Relaxed structures: Pn-3m SiC2N4(100) on Pmn21 Ag3PS4(100)

1 cell of SiC2N4(100) on 1 of Ag3PS4(100), with [001] along [001]; the film is strained by +3.2% and −2.3% in the plane and −1.5% along its normal. The learned potential PET-MAD placed the film on the substrate, for up to three pairs of terminations. DFT then relaxed up to 6 Å on each side of the interface, with the rest of the substrate held and the rest of the film rigid, and the same atoms of each slab alone.

The strained slab of Pn-3m SiC2N4(100) alone (12 C, 24 N and 6 Si atoms), relaxed in r2SCAN+rVV10:
42
Lattice="6.4887 0 0 0 6.8547 0 0 0 30.24" pbc="T T F"
N 3.752 4.321 6.58
C 3.728 5.443 6.905
N 3.619 6.675 7.323
N 6.446 0.486 7.701
Si 4.804 0.804 7.776
C 0.484 6.295 8.056
N 1.016 5.279 8.404
N 4.502 2.169 8.653
C 3.497 2.74 9.044
N 2.555 3.272 9.546
Si 1.564 4.603 9.854
N 0.191 4.055 10.7
N 2.511 5.734 10.677
C 6.222 3.144 11.369
C 2.951 6.63 11.366
N 3.433 0.624 12.063
N 5.754 2.262 12.068
Si 4.586 1.453 13.014
N 5.409 0.276 13.929
N 3.791 2.66 13.932
C 2.989 3.174 14.669
C 6.212 6.604 14.678
N 2.177 3.688 15.416
N 0.542 6.066 15.373
Si 1.353 4.884 16.303
N 0.191 4.055 17.241
N 2.511 5.734 17.218
C 6.222 3.144 17.911
C 2.951 6.63 17.907
N 3.433 0.624 18.605
N 5.754 2.262 18.61
Si 4.57 1.469 19.497
N 3.748 2.638 20.412
N 5.372 0.381 20.512
C 2.754 2.924 21.015
C 5.914 6.28 20.965
N 0.063 5.322 21.354
N 1.774 3.233 21.649
Si 0.295 3.855 22.043
N 5.733 3.105 23.006
C 5.913 1.862 23.381
N 6.018 0.743 23.715
